Relaxed crystal structures

Sn6SiO8 (F-43m), relaxed in r2SCAN:
{"group": "F-43m", "cell": {"a": 10.358}, "sites": [["Si", "4c", 0.25, 0.25, 0.25], ["Sn", "24f", 0.2411, 0, 0], ["O", "16e", 0.1579, 0.1579, 0.1579], ["O", "16e", 0.8964, 0.8964, 0.8964]]}

TiSn6O8 (F-43m), relaxed in r2SCAN:
{"group": "F-43m", "cell": {"a": 10.659}, "sites": [["Ti", "4c", 0.25, 0.25, 0.25], ["Sn", "24f", 0.2341, 0, 0], ["O", "16e", 0.1507, 0.1507, 0.1507], ["O", "16e", 0.8986, 0.8986, 0.8986]]}

Sn6SiO8 (P63mc), relaxed in r2SCAN:
{"group": "P6_3mc", "cell": {"a": 7.321, "c": 11.848}, "sites": [["Sn", "6c", 0.1723, 0.8277, 0], ["Sn", "6c", 0.4941, 0.5059, 0.2424], ["Si", "2b", "1/3", "2/3", 0.499], ["O", "2b", "1/3", "2/3", 0.3601], ["O", "2b", "1/3", "2/3", 0.9781], ["O", "6c", 0.1933, 0.8067, 0.1744], ["O", "6c", 0.4559, 0.5441, 0.546]]}

AlSn6O8 (F-43m), relaxed in r2SCAN:
{"group": "F-43m", "cell": {"a": 10.222}, "sites": [["Al", "4c", 0.25, 0.25, 0.25], ["Sn", "24f", 0.241, 0, 0], ["O", "16e", 0.1496, 0.1496, 0.1496], ["O", "16e", 0.891, 0.891, 0.891]]}

Pd6HfO8 (Fm-3m), relaxed in r2SCAN:
{"group": "Fm-3m", "cell": {"a": 9.502}, "sites": [["Hf", "4a", 0, 0, 0], ["Pd", "24d", 0, 0.25, 0.25], ["O", "32f", 0.1349, 0.1349, 0.1349]]}

Pt6HfO8 (Fm-3m), relaxed in r2SCAN:
{"group": "Fm-3m", "cell": {"a": 9.561}, "sites": [["Hf", "4a", 0, 0, 0], ["Pt", "24d", 0, 0.25, 0.25], ["O", "32f", 0.1343, 0.1343, 0.1343]]}

Pd6ThO8 (Fm-3m), relaxed in SCAN:
{"group": "Fm-3m", "cell": {"a": 9.693}, "sites": [["Th", "4a", 0, 0, 0], ["Pd", "24d", 0, 0.25, 0.25], ["O", "32f", 0.1424, 0.1424, 0.1424]]}

CaPt6O8 (Pm-3), relaxed in SCAN:
{"group": "Pm-3", "cell": {"a": 5.678}, "sites": [["Ca", "1a", 0, 0, 0], ["Pt", "6f", 0.2556, 0, 0.5], ["O", "8i", 0.2433, 0.2433, 0.2433]]}

TiSn6O8 (P21/c), relaxed in r2SCAN:
{"group": "P2_1/c", "cell": {"a": 18.785, "b": 5.228, "c": 5.362, "beta": 94.74}, "sites": [["Ti", "2a", 0, 0, 0], ["Sn", "4e", 0.1301, -0.0036, 0.6811], ["Sn", "4e", 0.3032, -0.0068, 0.1931], ["Sn", "4e", 0.4285, 1.006, 0.7292], ["O", "4e", 0.0322, 0.3083, 0.2167], ["O", "4e", 0.0959, 0.8539, 0.0227], ["O", "4e", 0.3625, 0.2499, 0.4602], ["O", "4e", 0.3693, 0.75, 0.4621]]}

Pb6TiO8 (P21/c), relaxed in SCAN:
{"group": "P2_1/c", "cell": {"a": 19.031, "b": 5.449, "c": 5.51, "beta": 95.55}, "sites": [["Ti", "2a", 0, 0, 0], ["Pb", "4e", 0.1203, 0.0003, 0.6332], ["Pb", "4e", 0.2939, 1, 0.1787], ["Pb", "4e", 0.4242, 0, 0.7228], ["O", "4e", 0.0225, 0.2956, 0.2215], ["O", "4e", 0.0978, 0.8924, 0.0225], ["O", "4e", 0.359, 0.2499, 0.4506], ["O", "4e", 0.3592, 0.7501, 0.4506]]}

Pb6TiO8 (P21/c), relaxed in r2SCAN:
{"group": "P2_1/c", "cell": {"a": 19.705, "b": 5.449, "c": 5.507, "beta": 95.93}, "sites": [["Ti", "2a", 0, 0, 0], ["Pb", "4e", 0.1168, -0.001, 0.6387], ["Pb", "4e", 0.2946, -0.0017, 0.1743], ["Pb", "4e", 0.4203, 0.0016, 0.7206], ["O", "4e", 0.022, 0.298, 0.2205], ["O", "4e", 0.0946, 0.8913, 0.026], ["O", "4e", 0.3567, 0.25, 0.4471], ["O", "4e", 0.3583, 0.7501, 0.4476]]}

Pb6TiO8 (P21), relaxed in r2SCAN:
{"group": "P2_1", "cell": {"a": 5.526, "b": 5.471, "c": 19.642, "beta": 95.67}, "sites": [["Pb", "2a", 0.0277, -0.0002, 0.0793], ["Pb", "2a", 0.0722, 0.5, 0.2049], ["Pb", "2a", 0.1077, 0.0012, 0.3823], ["Pb", "2a", 0.395, 0.0089, 0.6194], ["Pb", "2a", 0.4284, 0.4965, 0.7951], ["Pb", "2a", 0.4718, 0.9966, 0.9207], ["Ti", "2a", 0.2517, 0.5325, 0.5029], ["O", "2a", 0.0284, 0.199, 0.4776], ["O", "2a", 0.2002, 0.2481, 0.8586], ["O", "2a", 0.1996, 0.7482, 0.857], ["O", "2a", 0.2257, 0.614, 0.4058], ["O", "2a", 0.2766, 0.3902, 0.5946], ["O", "2a", 0.3003, 0.2482, 0.1428], ["O", "2a", 0.2997, 0.7482, 0.1411], ["O", "2a", 0.4663, 0.8004, 0.5241]]}

Pb6ZrO8 (P21/c), relaxed in SCAN:
{"group": "P2_1/c", "cell": {"a": 18.85, "b": 5.511, "c": 5.642, "beta": 93.86}, "sites": [["Zr", "2a", 0, 0, 0], ["Pb", "4e", 0.1366, -0.0026, 0.6581], ["Pb", "4e", 0.2963, 0.9962, 0.2097], ["Pb", "4e", 0.4248, 0.0036, 0.7387], ["O", "4e", 0.0333, 0.3116, 0.203], ["O", "4e", 0.1043, 0.8617, 0.0132], ["O", "4e", 0.3587, 0.2501, 0.4746], ["O", "4e", 0.3624, 0.7501, 0.4748]]}

Pb6ZrO8 (P21/c), relaxed in r2SCAN:
{"group": "P2_1/c", "cell": {"a": 19.686, "b": 5.512, "c": 5.641, "beta": 94.49}, "sites": [["Zr", "2a", 0, 0, 0], ["Pb", "4e", 0.1307, 0.9969, 0.6622], ["Pb", "4e", 0.3001, 0.9974, 0.1954], ["Pb", "4e", 0.4231, 0.0023, 0.7289], ["O", "4e", 0.032, 0.3107, 0.2054], ["O", "4e", 0.1, 0.8614, 0.0154], ["O", "4e", 0.3604, 0.25, 0.4618], ["O", "4e", 0.3629, 0.7501, 0.4624]]}

Pb6ZrO8 (I4/mmm), relaxed in r2SCAN:
{"group": "I4/mmm", "cell": {"a": 3.846, "c": 38.753}, "sites": [["Pb", "4e", 0, 0, 0.145], ["Pb", "4e", 0, 0, 0.291], ["Pb", "4e", 0, 0, 0.436], ["Zr", "2a", 0, 0, 0], ["O", "8g", 0, 0.5, 0.0319], ["O", "8g", 0, 0.5, 0.177]]}

Pb6ZrO8 (P21/c), relaxed in r2SCAN:
{"group": "P2_1/c", "cell": {"a": 38.528, "b": 5.537, "c": 5.552, "beta": 91.76}, "sites": [["Zr", "4e", 0.0275, 0.9551, 0.7637], ["Pb", "4e", 0.099, 0.0362, 0.1386], ["Pb", "4e", 0.1838, -0.0001, 0.6826], ["Pb", "4e", 0.2469, 0, 0.1962], ["Pb", "4e", 0.3262, 0, 0.713], ["Pb", "4e", 0.3892, 0, 0.2264], ["Pb", "4e", 0.4685, 0, 0.7433], ["O", "4e", 0.0084, 0.2364, 0.5285], ["O", "4e", 0.0512, 0.6657, 0.6113], ["O", "4e", 0.0761, 0.3718, 0.2766], ["O", "4e", 0.2154, 0.25, 0.4395], ["O", "4e", 0.2153, 0.75, 0.4395], ["O", "4e", 0.3577, 0.25, 0.4697], ["O", "4e", 0.3576, 0.75, 0.4697], ["O", "4e", 0.5, 0.25, 0.5]]}
